Relaxed surfaces of Sb2Te2Se (R-3m)

Miller indices refer to the conventional cell with roughly a = 4.2 Å, c = 29.9 Å. A slab's termination, or an adsorbate's site, needn't be the most stable one. Unless it was free, the lattice is the bulk crystal's, which may come from another functional.

A (0001) slab (2 Sb, 1 Se and 2 Te atoms), relaxed in RPBE:
5
Lattice="4.2275 0 0 -2.1138 3.6611 0 0 0 21.3427" pbc="T T F"
Te 0 0 7.062
Sb 2.114 1.22 8.823
Se 0 2.441 10.671
Sb 0 0 12.52
Te 2.114 1.22 14.281

A (0001) slab with N added as an adsorbate (1 N, 6 Sb, 3 Se and 6 Te atoms, net moment 0.8 μB), relaxed in RPBE with the first 9 atoms held:
16
Lattice="0 7.3223 0 -6.3413 3.6611 0 0 0 21.3427" pbc="T T F"
Te 0 0 5.812
Te -2.114 3.661 5.812
Te -4.228 7.322 5.812
Sb -2.114 1.22 7.573
Sb -4.228 4.882 7.573
Sb 0 4.882 7.573
Se -4.228 2.441 9.421
Se 0 2.441 9.421
Se -2.114 6.102 9.421
Sb -2.018 3.704 11.151
Sb -4.144 7.385 11.15
Sb -6.32 3.676 11.816
Te -2.282 1.333 13.07
Te -6.329 8.344 13.068
Te -3.623 5.232 13.347
N -5.327 4.247 13.534

A (0001) slab with N added as an adsorbate (1 N, 6 Sb, 3 Se and 6 Te atoms, net moment 1 μB), relaxed in RPBE with the first 9 atoms held:
16
Lattice="0 7.3223 0 -6.3413 3.6611 0 0 0 21.3427" pbc="T T F"
Te 0 0 5.812
Te -2.114 3.661 5.812
Te -4.228 7.322 5.812
Sb -2.114 1.22 7.573
Sb -4.228 4.882 7.573
Sb 0 4.882 7.573
Se -4.228 2.441 9.421
Se 0 2.441 9.421
Se -2.114 6.102 9.421
Sb -6.051 3.735 11.206
Sb -3.831 7.278 11.244
Sb -1.903 3.56 11.495
Te -4.049 4.896 13.025
Te -0.086 5.1 13.286
Te -1.854 8.107 13.31
N -1.368 6.325 14.255

A (0001) slab (6 Sb, 3 Se and 6 Te atoms), relaxed in RPBE with the first 9 atoms held:
15
Lattice="0 7.3223 0 -6.3413 3.6611 0 0 0 21.3427" pbc="T T F"
Te 0 0 5.812
Te -2.114 3.661 5.812
Te -4.228 7.322 5.812
Sb -2.114 1.22 7.573
Sb -4.228 4.882 7.573
Sb 0 4.882 7.573
Se -4.228 2.441 9.421
Se 0 2.441 9.421
Se -2.114 6.102 9.421
Sb 0.001 0.003 11.281
Sb -2.114 3.664 11.264
Sb -4.226 7.322 11.264
Te -2.11 1.221 13.028
Te -4.23 4.882 13.031
Te -6.34 8.549 13.027

A (0001) slab with O added as an adsorbate (1 O, 6 Sb, 3 Se and 6 Te atoms), relaxed in RPBE with the first 9 atoms held:
16
Lattice="0 7.3223 0 -6.3413 3.6611 0 0 0 21.3427" pbc="T T F"
Te 0 0 5.812
Te -2.114 3.661 5.812
Te -4.228 7.322 5.812
Sb -2.114 1.22 7.573
Sb -4.228 4.882 7.573
Sb 0 4.882 7.573
Se -4.228 2.441 9.421
Se 0 2.441 9.421
Se -2.114 6.102 9.421
Sb -3.966 7.17 11.063
Sb -2.02 3.524 11.468
Sb -6.185 3.636 11.456
Te -4.106 4.889 13.093
Te -2.05 8.417 13.108
Te -0.261 5.033 13.477
O -1.67 5.872 14.421

A (0001) slab with O added as an adsorbate (1 O, 6 Sb, 3 Se and 6 Te atoms), relaxed in RPBE with the first 9 atoms held:
16
Lattice="0 7.3223 0 -6.3413 3.6611 0 0 0 21.3427" pbc="T T F"
Te 0 0 5.812
Te -2.114 3.661 5.812
Te -4.228 7.322 5.812
Sb -2.114 1.22 7.573
Sb -4.228 4.882 7.573
Sb 0 4.882 7.573
Se -4.228 2.441 9.421
Se 0 2.441 9.421
Se -2.114 6.102 9.421
Sb -0.035 7.327 11.173
Sb -4.244 7.36 11.187
Sb -2.039 3.619 11.571
Te -2.079 8.387 13.041
Te -6.191 8.592 13.043
O -3.1 4.217 13.249
Te -4.805 5.224 13.279

A (0001) slab with O added as an adsorbate (1 O, 6 Sb, 3 Se and 6 Te atoms), relaxed in RPBE with the first 9 atoms held:
16
Lattice="0 7.3223 0 -6.3413 3.6611 0 0 0 21.3427" pbc="T T F"
Te 0 0 5.812
Te -2.114 3.661 5.812
Te -4.228 7.322 5.812
Sb -2.114 1.22 7.573
Sb -4.228 4.882 7.573
Sb 0 4.882 7.573
Se -4.228 2.441 9.421
Se 0 2.441 9.421
Se -2.114 6.102 9.421
O -5.317 5.526 10.842
Sb -1.923 3.558 11.504
Sb -5.999 3.515 11.652
Sb -3.915 7.113 11.652
Te -1.789 1.206 13.325
Te -6.165 8.292 13.317
Te -3.892 4.692 13.438

A (0001) slab with CO added as an adsorbate (1 C, 1 O, 6 Sb, 3 Se and 6 Te atoms), relaxed in RPBE with the first 9 atoms held:
17
Lattice="0 7.3223 0 -6.3413 3.6611 0 0 0 21.3427" pbc="T T F"
Te 0 0 5.812
Te -2.114 3.661 5.812
Te -4.228 7.322 5.812
Sb -2.114 1.22 7.573
Sb -4.228 4.882 7.573
Sb 0 4.882 7.573
Se -4.228 2.441 9.421
Se 0 2.441 9.421
Se -2.114 6.102 9.421
Sb -2.118 3.659 11.273
Sb -4.231 7.32 11.27
Sb -0.003 7.32 11.265
Te -4.23 4.88 13.029
Te -0.001 4.881 13.028
Te -2.115 8.541 13.028
C -4.203 4.958 17.723
O -3.274 4.494 18.195

A (0001) slab with C added as an adsorbate (1 C, 6 Sb, 3 Se and 6 Te atoms), relaxed in RPBE with the first 9 atoms held:
16
Lattice="0 7.3223 0 -6.3413 3.6611 0 0 0 21.3427" pbc="T T F"
Te 0 0 5.812
Te -2.114 3.661 5.812
Te -4.228 7.322 5.812
Sb -2.114 1.22 7.573
Sb -4.228 4.882 7.573
Sb 0 4.882 7.573
Se -4.228 2.441 9.421
Se 0 2.441 9.421
Se -2.114 6.102 9.421
Sb -0.144 7.17 11.087
Sb -4.46 7.757 11.335
Sb -2.122 3.378 11.827
C -5.609 9.283 12.488
Te -2.089 8.125 13.142
Te -4.558 3.627 13.491
Te -0.312 4.316 13.893

A (0001) slab with C added as an adsorbate (1 C, 6 Sb, 3 Se and 6 Te atoms, net moment 1.9 μB), relaxed in RPBE with the first 9 atoms held:
16
Lattice="0 7.3223 0 -6.3413 3.6611 0 0 0 21.3427" pbc="T T F"
Te 0 0 5.812
Te -2.114 3.661 5.812
Te -4.228 7.322 5.812
Sb -2.114 1.22 7.573
Sb -4.228 4.882 7.573
Sb 0 4.882 7.573
Se -4.228 2.441 9.421
Se 0 2.441 9.421
Se -2.114 6.102 9.421
Sb -1.964 3.686 11.16
Sb -4.132 7.44 11.16
Sb -0.049 7.294 11.649
Te -2.234 1.369 13.042
Te -6.272 8.365 13.042
C -5.264 4.284 13.299
Te -3.531 5.284 13.428

A (0001) slab with H added as an adsorbate (1 H, 6 Sb, 3 Se and 6 Te atoms), relaxed in RPBE with the first 9 atoms held:
16
Lattice="0 7.3223 0 -6.3413 3.6611 0 0 0 21.3427" pbc="T T F"
Te 0 0 5.812
Te -2.114 3.661 5.812
Te -4.228 7.322 5.812
Sb -2.114 1.22 7.573
Sb -4.228 4.882 7.573
Sb 0 4.882 7.573
Se -4.228 2.441 9.421
Se 0 2.441 9.421
Se -2.114 6.102 9.421
Sb -2.114 3.662 11.062
Sb -4.227 7.322 11.065
Sb -0.001 7.321 12.891
Te -2.55 1.474 13.143
Te -0.001 4.377 13.143
Te -3.791 5.132 13.142
H -0.001 7.322 14.621

A (0001) slab with H added as an adsorbate (1 H, 6 Sb, 3 Se and 6 Te atoms, net moment 0.9 μB), relaxed in RPBE with the first 9 atoms held:
16
Lattice="0 7.3223 0 -6.3413 3.6611 0 0 0 21.3427" pbc="T T F"
Te 0 0 5.812
Te -2.114 3.661 5.812
Te -4.228 7.322 5.812
Sb -2.114 1.22 7.573
Sb -4.228 4.882 7.573
Sb 0 4.882 7.573
Se -4.228 2.441 9.421
Se 0 2.441 9.421
Se -2.114 6.102 9.421
Sb -4.229 7.37 11.215
Sb -2.081 3.606 11.279
Sb -0.036 7.265 11.276
Te -6.338 8.486 13.003
Te -2.118 8.485 13.001
Te -4.225 4.628 13.277
H -4.21 3.13 14.122

A (0001) slab with H added as an adsorbate (1 H, 6 Sb, 3 Se and 6 Te atoms), relaxed in RPBE with the first 9 atoms held:
16
Lattice="0 7.3223 0 -6.3413 3.6611 0 0 0 21.3427" pbc="T T F"
Te 0 0 5.812
Te -2.114 3.661 5.812
Te -4.228 7.322 5.812
Sb -2.114 1.22 7.573
Sb -4.228 4.882 7.573
Sb 0 4.882 7.573
Se -4.228 2.441 9.421
Se 0 2.441 9.421
Se -2.114 6.102 9.421
H -5.477 3.164 10.265
Sb -2.192 3.719 11.275
Sb -4.321 7.355 11.281
Sb -0.263 7.468 11.714
Te -0.095 4.889 13.089
Te -4.284 4.955 13.088
Te -2.571 1.485 13.251
